Relaxed surfaces of Co3Al2Ge4 (P-3m1)

Miller indices refer to the conventional cell with roughly a = 4.0 Å, c = 9.7 Å. A slab's termination, or an adsorbate's site, needn't be the most stable one. Unless it was free, the lattice is the bulk crystal's, which may come from another functional.

A (0001) slab (2 Al, 3 Co and 4 Ge atoms), relaxed in RPBE:
9
Lattice="4.0146 0 0 -2.0073 3.4767 0 0 0 22.1631" pbc="T T F"
Ge 0 2.318 6.973
Co 2.007 1.159 7.72
Ge 0 0 8.665
Al 2.007 1.159 10.199
Co 0 0 11.082
Al 0 2.318 11.964
Ge 0 0 13.498
Co 0 2.318 14.443
Ge 2.007 1.159 15.19

A (0001) slab with CO2H added as an adsorbate (6 Al, 1 C, 9 Co, 12 Ge, 1 H and 2 O atoms), relaxed in RPBE with the first 15 atoms held:
31
Lattice="0 6.9534 0 -6.0219 3.4767 0 0 0 22.1631" pbc="T T F"
Ge -4.015 2.318 5.723
Ge 0 2.318 5.723
Ge -2.007 5.795 5.723
Co -2.007 1.159 6.47
Co -4.015 4.636 6.47
Co 0 4.636 6.47
Ge 0 0 7.415
Ge -2.007 3.477 7.415
Ge -4.015 6.953 7.415
Al -2.007 1.159 8.949
Al -4.015 4.636 8.949
Al 0 4.636 8.949
Co 0 0 9.832
Co -2.007 3.477 9.832
Co -4.015 6.953 9.832
Al -4.01 2.315 10.716
Al -0.004 2.316 10.701
Al -2.008 5.799 10.704
Ge -5.959 3.441 12.215
Ge -2.07 3.465 12.244
Ge -4.035 7.015 12.243
Co -0.01 2.309 13.168
Co -2.004 5.811 13.171
Co -4.056 9.294 13.476
Ge -1.912 1.106 13.916
Ge -0.088 4.583 13.895
Ge -4.011 4.736 13.895
C -3.757 2.169 15.358
O -2.714 1.572 15.814
O -4.593 9.604 16.32
H -4.191 2.421 17.187

A (0001) slab with CO2H added as an adsorbate (6 Al, 1 C, 9 Co, 12 Ge, 1 H and 2 O atoms), relaxed in RPBE with the first 15 atoms held:
31
Lattice="0 6.9534 0 -6.0219 3.4767 0 0 0 22.1631" pbc="T T F"
Ge -4.015 2.318 5.723
Ge 0 2.318 5.723
Ge -2.007 5.795 5.723
Co -2.007 1.159 6.47
Co -4.015 4.636 6.47
Co 0 4.636 6.47
Ge 0 0 7.415
Ge -2.007 3.477 7.415
Ge -4.015 6.953 7.415
Al -2.007 1.159 8.949
Al -4.015 4.636 8.949
Al 0 4.636 8.949
Co 0 0 9.832
Co -2.007 3.477 9.832
Co -4.015 6.953 9.832
Al 0 2.318 10.718
Al -2.005 5.795 10.703
Al -4.017 9.271 10.703
Ge 0 0.046 12.235
Ge -1.96 3.447 12.237
Ge -4.061 6.924 12.237
Co -4.035 2.334 13.168
Co -1.987 5.81 13.168
Co 0 2.271 13.565
Ge -3.903 4.612 13.907
Ge 0 4.686 13.897
Ge -2.119 8.088 13.907
C 0 1.984 15.539
O 0 0.928 16.163
O 0 3.178 16.259
H 0 2.926 17.21

A (0001) slab with CO2H added as an adsorbate (6 Al, 1 C, 9 Co, 12 Ge, 1 H and 2 O atoms), relaxed in RPBE with the first 15 atoms held:
31
Lattice="0 6.9534 0 -6.0219 3.4767 0 0 0 22.1631" pbc="T T F"
Ge -4.015 2.318 5.723
Ge 0 2.318 5.723
Ge -2.007 5.795 5.723
Co -2.007 1.159 6.47
Co -4.015 4.636 6.47
Co 0 4.636 6.47
Ge 0 0 7.415
Ge -2.007 3.477 7.415
Ge -4.015 6.953 7.415
Al -2.007 1.159 8.949
Al -4.015 4.636 8.949
Al 0 4.636 8.949
Co 0 0 9.832
Co -2.007 3.477 9.832
Co -4.015 6.953 9.832
Al -4.013 2.323 10.683
Al -6.01 5.787 10.741
Al -2.011 5.791 10.681
Ge -0.012 0.049 12.224
Ge -1.93 3.432 12.236
Ge -4.063 6.938 12.226
Co -3.991 2.333 13.144
Co -2.011 5.766 13.141
Co -6 5.78 13.452
Ge -3.939 4.59 13.894
Ge -2.126 8.02 13.87
Ge -6.004 8.263 13.87
O -0.078 2.374 15.521
O -4.162 4.733 15.956
C -5.227 5.354 16.292
H -5.4 5.465 17.379

A (0001) slab with CO2H added as an adsorbate (6 Al, 1 C, 9 Co, 12 Ge, 1 H and 2 O atoms), relaxed in RPBE with the first 15 atoms held:
31
Lattice="0 6.9534 0 -6.0219 3.4767 0 0 0 22.1631" pbc="T T F"
Ge -4.015 2.318 5.723
Ge 0 2.318 5.723
Ge -2.007 5.795 5.723
Co -2.007 1.159 6.47
Co -4.015 4.636 6.47
Co 0 4.636 6.47
Ge 0 0 7.415
Ge -2.007 3.477 7.415
Ge -4.015 6.953 7.415
Al -2.007 1.159 8.949
Al -4.015 4.636 8.949
Al 0 4.636 8.949
Co 0 0 9.832
Co -2.007 3.477 9.832
Co -4.015 6.953 9.832
Al -4.016 2.324 10.672
Al -6.018 5.793 10.656
Al -2.013 5.793 10.669
Ge -1.99 3.467 12.248
Ge -0.024 6.943 12.246
Ge -4.016 6.979 12.246
Co -4.022 2.344 13.13
Co -5.997 5.78 13.099
Co -2.032 5.789 13.125
Ge -2.006 1.176 13.893
Ge -0.013 4.627 13.893
Ge -4.008 4.631 13.97
O -4.25 4.771 15.887
O -2.278 3.725 16.399
C -3.322 4.283 16.709
H -3.618 4.451 17.767
